Relaxed structures: SrLa2S2F4

Biaxial strain was applied to SrLa2S2F4 in the (001) plane. Positive strain is tensile. Indices refer to the conventional cell of the ordered crystal (I4/mmm). The atoms and the rest of the lattice relaxed, so that the only stress is the imposed one.

SrLa2S2F4 (I4/mmm), relaxed in AM05 (VASP):
{"group": "I4/mmm", "cell": {"a": 4.029, "c": 19.666}, "sites": [["F", "8g", 0, 0.5, 0.0736], ["La", "4e", 0, 0, 0.344], ["S", "4e", 0, 0, 0.1975], ["Sr", "2a", 0, 0, 0]]}

SrLa2S2F4 (I4/mmm), relaxed in HISS+SOC (our DFT code):
{"group": "I4/mmm", "cell": {"a": 4.048, "c": 19.741}, "sites": [["F", "8g", 0, 0.5, 0.0728], ["La", "4e", 0, 0, 0.3448], ["S", "4e", 0, 0, 0.1968], ["Sr", "2a", 0, 0, 0]]}

SrLa2S2F4 (I4/mmm), -1% biaxial strain in the (001) plane, relaxed in HSE06 (our DFT code):
{"group": "I4/mmm", "cell": {"a": 4.014, "c": 19.966}, "sites": [["F", "8g", 0, 0.5, 0.073], ["La", "4e", 0, 0, 0.3447], ["S", "4e", 0, 0, 0.1976], ["Sr", "2a", 0, 0, 0]]}

SrLa2S2F4 (I4/mmm), -1% biaxial strain in the (001) plane, relaxed in PBEsol (our DFT code):
{"group": "I4/mmm", "cell": {"a": 3.978, "c": 19.761}, "sites": [["F", "8g", 0, 0.5, 0.0731], ["La", "4e", 0, 0, 0.3447], ["S", "4e", 0, 0, 0.1978], ["Sr", "2a", 0, 0, 0]]}

SrLa2S2F4 (I4/mmm), -1% biaxial strain in the (001) plane, relaxed in r2SCAN (our DFT code):
{"group": "I4/mmm", "cell": {"a": 4.021, "c": 19.933}, "sites": [["F", "8g", 0, 0.5, 0.0726], ["La", "4e", 0, 0, 0.3451], ["S", "4e", 0, 0, 0.1971], ["Sr", "2a", 0, 0, 0]]}

SrLa2S2F4 (I4/mmm), -1% biaxial strain in the (001) plane, relaxed in AM05 (VASP):
{"group": "I4/mmm", "cell": {"a": 3.989, "c": 19.846}, "sites": [["F", "8g", 0, 0.5, 0.0736], ["La", "4e", 0, 0, 0.3442], ["S", "4e", 0, 0, 0.198], ["Sr", "2a", 0, 0, 0]]}

SrLa2S2F4 (I4/mmm), -1% biaxial strain in the (001) plane, relaxed in r2SCAN+rVV10 (our DFT code):
{"group": "I4/mmm", "cell": {"a": 4.006, "c": 19.842}, "sites": [["F", "8g", 0, 0.5, 0.0725], ["La", "4e", 0, 0, 0.3453], ["S", "4e", 0, 0, 0.197], ["Sr", "2a", 0, 0, 0]]}

SrLa2S2F4 (I4/mmm), -1% biaxial strain in the (001) plane, relaxed in HISS+SOC (our DFT code):
{"group": "I4/mmm", "cell": {"a": 4.008, "c": 19.921}, "sites": [["F", "8g", 0, 0.5, 0.0728], ["La", "4e", 0, 0, 0.3449], ["S", "4e", 0, 0, 0.1973], ["Sr", "2a", 0, 0, 0]]}

SrLa2S2F4 (I4/mmm), -0.5% biaxial strain in the (001) plane, relaxed in HSE06 (our DFT code):
{"group": "I4/mmm", "cell": {"a": 4.034, "c": 19.876}, "sites": [["F", "8g", 0, 0.5, 0.073], ["La", "4e", 0, 0, 0.3446], ["S", "4e", 0, 0, 0.1974], ["Sr", "2a", 0, 0, 0]]}

SrLa2S2F4 (I4/mmm), -0.5% biaxial strain in the (001) plane, relaxed in PBEsol (our DFT code):
{"group": "I4/mmm", "cell": {"a": 3.998, "c": 19.668}, "sites": [["F", "8g", 0, 0.5, 0.0731], ["La", "4e", 0, 0, 0.3446], ["S", "4e", 0, 0, 0.1975], ["Sr", "2a", 0, 0, 0]]}

SrLa2S2F4 (I4/mmm), -0.5% biaxial strain in the (001) plane, relaxed in r2SCAN (our DFT code):
{"group": "I4/mmm", "cell": {"a": 4.041, "c": 19.839}, "sites": [["F", "8g", 0, 0.5, 0.0726], ["La", "4e", 0, 0, 0.3451], ["S", "4e", 0, 0, 0.1968], ["Sr", "2a", 0, 0, 0]]}

SrLa2S2F4 (I4/mmm), -0.5% biaxial strain in the (001) plane, relaxed in AM05 (VASP):
{"group": "I4/mmm", "cell": {"a": 4.009, "c": 19.755}, "sites": [["F", "8g", 0, 0.5, 0.0736], ["La", "4e", 0, 0, 0.3441], ["S", "4e", 0, 0, 0.1978], ["Sr", "2a", 0, 0, 0]]}

SrLa2S2F4 (I4/mmm), -0.5% biaxial strain in the (001) plane, relaxed in r2SCAN+rVV10 (our DFT code):
{"group": "I4/mmm", "cell": {"a": 4.026, "c": 19.746}, "sites": [["F", "8g", 0, 0.5, 0.0725], ["La", "4e", 0, 0, 0.3452], ["S", "4e", 0, 0, 0.1968], ["Sr", "2a", 0, 0, 0]]}

SrLa2S2F4 (I4/mmm), -0.5% biaxial strain in the (001) plane, relaxed in HISS+SOC (our DFT code):
{"group": "I4/mmm", "cell": {"a": 4.028, "c": 19.83}, "sites": [["F", "8g", 0, 0.5, 0.0728], ["La", "4e", 0, 0, 0.3448], ["S", "4e", 0, 0, 0.197], ["Sr", "2a", 0, 0, 0]]}

SrLa2S2F4 (I4/mmm), +0.5% biaxial strain in the (001) plane, relaxed in HSE06 (our DFT code):
{"group": "I4/mmm", "cell": {"a": 4.075, "c": 19.7}, "sites": [["F", "8g", 0, 0.5, 0.073], ["La", "4e", 0, 0, 0.3445], ["S", "4e", 0, 0, 0.1969], ["Sr", "2a", 0, 0, 0]]}

SrLa2S2F4 (I4/mmm), +0.5% biaxial strain in the (001) plane, relaxed in PBEsol (our DFT code):
{"group": "I4/mmm", "cell": {"a": 4.038, "c": 19.486}, "sites": [["F", "8g", 0, 0.5, 0.0731], ["La", "4e", 0, 0, 0.3445], ["S", "4e", 0, 0, 0.197], ["Sr", "2a", 0, 0, 0]]}

SrLa2S2F4 (I4/mmm), +0.5% biaxial strain in the (001) plane, relaxed in r2SCAN (our DFT code):
{"group": "I4/mmm", "cell": {"a": 4.082, "c": 19.654}, "sites": [["F", "8g", 0, 0.5, 0.0726], ["La", "4e", 0, 0, 0.345], ["S", "4e", 0, 0, 0.1964], ["Sr", "2a", 0, 0, 0]]}

SrLa2S2F4 (I4/mmm), +0.5% biaxial strain in the (001) plane, relaxed in AM05 (VASP):
{"group": "I4/mmm", "cell": {"a": 4.049, "c": 19.578}, "sites": [["F", "8g", 0, 0.5, 0.0736], ["La", "4e", 0, 0, 0.344], ["S", "4e", 0, 0, 0.1973], ["Sr", "2a", 0, 0, 0]]}

SrLa2S2F4 (I4/mmm), +0.5% biaxial strain in the (001) plane, relaxed in r2SCAN+rVV10 (our DFT code):
{"group": "I4/mmm", "cell": {"a": 4.066, "c": 19.559}, "sites": [["F", "8g", 0, 0.5, 0.0724], ["La", "4e", 0, 0, 0.3452], ["S", "4e", 0, 0, 0.1963], ["Sr", "2a", 0, 0, 0]]}

SrLa2S2F4 (I4/mmm), +0.5% biaxial strain in the (001) plane, relaxed in HISS+SOC (our DFT code):
{"group": "I4/mmm", "cell": {"a": 4.068, "c": 19.652}, "sites": [["F", "8g", 0, 0.5, 0.0728], ["La", "4e", 0, 0, 0.3447], ["S", "4e", 0, 0, 0.1966], ["Sr", "2a", 0, 0, 0]]}

SrLa2S2F4 (I4/mmm), +1% biaxial strain in the (001) plane, relaxed in HSE06 (our DFT code):
{"group": "I4/mmm", "cell": {"a": 4.095, "c": 19.614}, "sites": [["F", "8g", 0, 0.5, 0.073], ["La", "4e", 0, 0, 0.3444], ["S", "4e", 0, 0, 0.1967], ["Sr", "2a", 0, 0, 0]]}

SrLa2S2F4 (I4/mmm), +1% biaxial strain in the (001) plane, relaxed in PBEsol (our DFT code):
{"group": "I4/mmm", "cell": {"a": 4.058, "c": 19.396}, "sites": [["F", "8g", 0, 0.5, 0.0731], ["La", "4e", 0, 0, 0.3445], ["S", "4e", 0, 0, 0.1967], ["Sr", "2a", 0, 0, 0]]}

SrLa2S2F4 (I4/mmm), +1% biaxial strain in the (001) plane, relaxed in r2SCAN (our DFT code):
{"group": "I4/mmm", "cell": {"a": 4.102, "c": 19.563}, "sites": [["F", "8g", 0, 0.5, 0.0726], ["La", "4e", 0, 0, 0.3449], ["S", "4e", 0, 0, 0.1962], ["Sr", "2a", 0, 0, 0]]}

SrLa2S2F4 (I4/mmm), +1% biaxial strain in the (001) plane, relaxed in AM05 (VASP):
{"group": "I4/mmm", "cell": {"a": 4.069, "c": 19.491}, "sites": [["F", "8g", 0, 0.5, 0.0736], ["La", "4e", 0, 0, 0.3439], ["S", "4e", 0, 0, 0.1971], ["Sr", "2a", 0, 0, 0]]}

SrLa2S2F4 (I4/mmm), +1% biaxial strain in the (001) plane, relaxed in r2SCAN+rVV10 (our DFT code):
{"group": "I4/mmm", "cell": {"a": 4.087, "c": 19.467}, "sites": [["F", "8g", 0, 0.5, 0.0724], ["La", "4e", 0, 0, 0.3451], ["S", "4e", 0, 0, 0.1961], ["Sr", "2a", 0, 0, 0]]}

SrLa2S2F4 (I4/mmm), +1% biaxial strain in the (001) plane, relaxed in HISS+SOC (our DFT code):
{"group": "I4/mmm", "cell": {"a": 4.089, "c": 19.565}, "sites": [["F", "8g", 0, 0.5, 0.0728], ["La", "4e", 0, 0, 0.3447], ["S", "4e", 0, 0, 0.1964], ["Sr", "2a", 0, 0, 0]]}

SrLa2S2F4 (I4/mmm), +1% biaxial strain in the (001) plane, other dimensions held, relaxed in HSE06 (our DFT code):
{"group": "I4/mmm", "cell": {"a": 4.095, "c": 19.788}, "sites": [["F", "8g", 0, 0.5, 0.0731], ["La", "4e", 0, 0, 0.3444], ["S", "4e", 0, 0, 0.197], ["Sr", "2a", 0, 0, 0]]}

SrLa2S2F4 (I4/mmm), +1% biaxial strain in the (001) plane, other dimensions held, relaxed in PBEsol (our DFT code):
{"group": "I4/mmm", "cell": {"a": 4.058, "c": 19.576}, "sites": [["F", "8g", 0, 0.5, 0.0732], ["La", "4e", 0, 0, 0.3445], ["S", "4e", 0, 0, 0.197], ["Sr", "2a", 0, 0, 0]]}

SrLa2S2F4 (I4/mmm), +1% biaxial strain in the (001) plane, other dimensions held, relaxed in r2SCAN (our DFT code):
{"group": "I4/mmm", "cell": {"a": 4.102, "c": 19.748}, "sites": [["F", "8g", 0, 0.5, 0.0727], ["La", "4e", 0, 0, 0.3449], ["S", "4e", 0, 0, 0.1964], ["Sr", "2a", 0, 0, 0]]}

SrLa2S2F4 (I4/mmm), +1% biaxial strain in the (001) plane, other dimensions held, relaxed in AM05 (VASP):
{"group": "I4/mmm", "cell": {"a": 4.069, "c": 19.666}, "sites": [["F", "8g", 0, 0.5, 0.0737], ["La", "4e", 0, 0, 0.3439], ["S", "4e", 0, 0, 0.1973], ["Sr", "2a", 0, 0, 0]]}

SrLa2S2F4 (I4/mmm), +1% biaxial strain in the (001) plane, other dimensions held, relaxed in r2SCAN+rVV10 (our DFT code):
{"group": "I4/mmm", "cell": {"a": 4.087, "c": 19.651}, "sites": [["F", "8g", 0, 0.5, 0.0725], ["La", "4e", 0, 0, 0.3451], ["S", "4e", 0, 0, 0.1963], ["Sr", "2a", 0, 0, 0]]}

SrLa2S2F4 (I4/mmm), +1% biaxial strain in the (001) plane, other dimensions held, relaxed in HISS+SOC (our DFT code):
{"group": "I4/mmm", "cell": {"a": 4.089, "c": 19.74}, "sites": [["F", "8g", 0, 0.5, 0.0729], ["La", "4e", 0, 0, 0.3447], ["S", "4e", 0, 0, 0.1966], ["Sr", "2a", 0, 0, 0]]}
